Relaxed structures from a DFT study of Si on In's site at the I2 stacking fault on (0001) in InN (P63mc)

They can include metastable forms and reference structures, such as a clean host or a free molecule. Learned potentials proposed many of the starting structures, and made any amorphous part.

A guest at one site (In95N96Si, charge +1), relaxed in r2SCAN:
192
Lattice="10.6427 -6.1446 0 0 12.2892 0 -1.7738 -1.0241 22.9259" pbc="T T T"
N 0 0.001 1.798
N 5.325 -3.073 2.144
N 8.879 -3.08 2.138
N 3.534 -0.003 2.137
N 7.095 0.001 2.136
N 1.763 3.064 2.137
N 5.317 3.071 2.144
N 8.872 3.087 2.138
N 0 6.15 2.144
N 3.547 6.145 2.136
N 7.108 6.141 2.138
N 1.771 9.231 2.138
In 8.896 -5.135 2.778
In 3.555 -2.052 2.845
In 7.101 -2.05 2.835
In 1.746 1.009 2.778
In 5.315 1.021 2.835
In 8.868 1.032 2.835
In 0 4.106 2.845
In 3.54 4.094 2.835
In 7.087 4.093 2.845
In 1.774 7.177 2.835
In 5.327 7.165 2.835
In 0 10.273 2.778
N 8.891 -5.132 4.944
N 1.751 1.012 4.944
N 0 10.268 4.944
N 3.549 -2.048 5.003
N 7.099 -2.049 4.999
N 5.317 1.023 4.999
N 8.869 1.03 4.999
N 0 4.099 5.003
N 3.543 4.095 4.999
N 7.094 4.097 5.003
N 1.774 7.174 4.999
N 5.325 7.167 4.999
In 5.324 -3.073 5.702
In 8.872 -3.083 5.686
In 0 0.001 5.714
In 3.535 0.004 5.686
In 7.095 0.001 5.701
In 1.77 3.061 5.686
In 5.319 3.072 5.702
In 8.878 3.081 5.685
In 0 6.148 5.702
In 3.548 6.145 5.701
In 7.107 6.149 5.685
In 1.765 9.226 5.686
N 5.322 -3.071 7.868
N 8.869 -3.077 7.854
N 0 0.001 7.871
N 3.541 0.004 7.855
N 7.095 0.002 7.867
N 1.773 3.066 7.855
N 5.321 3.073 7.867
N 8.875 3.076 7.854
N 0.001 6.146 7.868
N 3.548 6.145 7.867
N 7.101 6.149 7.854
N 1.769 9.221 7.854
In 8.868 -5.118 8.575
In 3.545 -2.046 8.562
In 7.098 -2.048 8.567
In 1.775 1.026 8.578
In 5.317 1.024 8.567
In 8.869 1.028 8.567
In 0 4.095 8.562
In 3.544 4.095 8.567
In 7.098 4.099 8.559
In 1.775 7.172 8.567
In 5.324 7.169 8.567
In 0 10.24 8.575
N 8.869 -5.119 10.747
N 3.548 -2.048 10.74
N 7.097 -2.046 10.743
N 5.317 1.024 10.743
N 8.869 1.027 10.744
N -0.001 4.099 10.74
N 3.544 4.095 10.743
N 7.096 4.098 10.736
N 1.776 7.171 10.743
N 5.323 7.169 10.744
N 0.001 10.242 10.747
N 1.774 1.025 10.75
In 7.092 2.049 11.446
In 5.32 5.119 11.446
In 8.867 5.121 11.449
In 7.095 -4.093 11.451
In 1.776 -1.025 11.452
In 5.321 -1.024 11.451
In 8.87 -1.022 11.454
In 3.548 2.049 11.458
In -0.001 2.053 11.452
In 1.773 5.122 11.451
In 0.002 8.192 11.451
In 3.549 8.194 11.454
N 7.096 -4.092 13.628
N 1.776 -1.026 13.629
N 5.321 -1.023 13.632
N 8.869 -1.023 13.636
N 3.548 2.049 13.639
N 7.091 2.049 13.625
N -0.002 2.053 13.629
N 1.773 5.121 13.632
N 5.319 5.118 13.625
N 8.868 5.121 13.627
N 0.003 8.193 13.628
N 3.548 8.194 13.636
In 5.324 -3.071 14.334
In 8.868 -3.073 14.337
In 0.002 0.002 14.319
In 3.546 -0.002 14.334
In 7.093 0.004 14.332
In 1.771 3.074 14.334
In 5.323 3.075 14.336
In 8.868 3.069 14.318
In 0.001 6.148 14.334
In 3.549 6.143 14.332
In 7.091 6.147 14.319
In 1.772 9.218 14.337
N 5.328 -3.073 16.511
N 8.868 -3.077 16.517
N 0.002 0.002 16.491
N 3.542 -0.005 16.512
N 7.093 0.008 16.51
N 1.766 3.072 16.512
N 5.326 3.076 16.516
N 8.868 3.07 16.49
N 3.552 6.14 16.51
N 7.092 6.147 16.49
N 0.002 6.152 16.511
N 1.768 9.22 16.517
In 7.096 -4.107 17.206
In 1.763 -1.018 17.206
In 5.321 -1.023 17.197
In 8.868 -1.022 17.188
In -0.001 2.037 17.206
In 3.547 2.049 17.188
In 7.105 2.056 17.206
In 1.774 5.122 17.197
In 5.332 5.127 17.206
In 8.868 5.121 17.155
In -0.01 8.2 17.206
In 3.548 8.193 17.188
N 8.869 5.121 19.314
N 7.1 -4.128 19.394
N 1.743 -1.012 19.395
N 5.321 -1.023 19.377
N 8.869 -1.021 19.362
N -0.006 2.017 19.395
N 3.545 2.048 19.362
N 7.12 2.07 19.395
N 1.774 5.122 19.377
N 5.351 5.133 19.395
N -0.025 8.214 19.394
N 3.549 8.192 19.362
In 8.868 -3.066 20.044
In 5.316 3.07 20.044
In 1.778 9.215 20.044
In 5.328 -3.079 20.052
In -0.05 -0.027 20.091
In 3.537 -0.001 20.052
In 7.099 0.011 20.053
In 1.767 3.065 20.052
In 8.869 3.13 20.091
In 3.558 6.144 20.053
In 7.144 6.117 20.091
In -0.004 6.155 20.052
N 5.365 -3.108 22.226
N 8.868 -3.061 22.21
N 3.494 -0.019 22.226
N 7.104 0.057 22.226
N 1.73 3.037 22.226
N 5.312 3.068 22.21
N 3.601 6.126 22.226
N -0.01 6.201 22.226
N 1.782 9.212 22.21
N -0.294 -0.169 22.327
N 8.868 3.412 22.327
N 7.388 5.976 22.327
In 3.56 -4.103 22.91
In 7.147 -4.142 22.911
Si -1.774 -1.023 22.921
In 1.707 -1.046 22.911
In 5.321 -1.023 22.899
In 8.869 -1.009 22.91
In -0.053 2.003 22.911
In 3.534 2.042 22.91
In 7.109 2.118 22.911
In 1.773 5.121 22.899
In 5.388 5.099 22.911
In -0.014 8.262 22.911
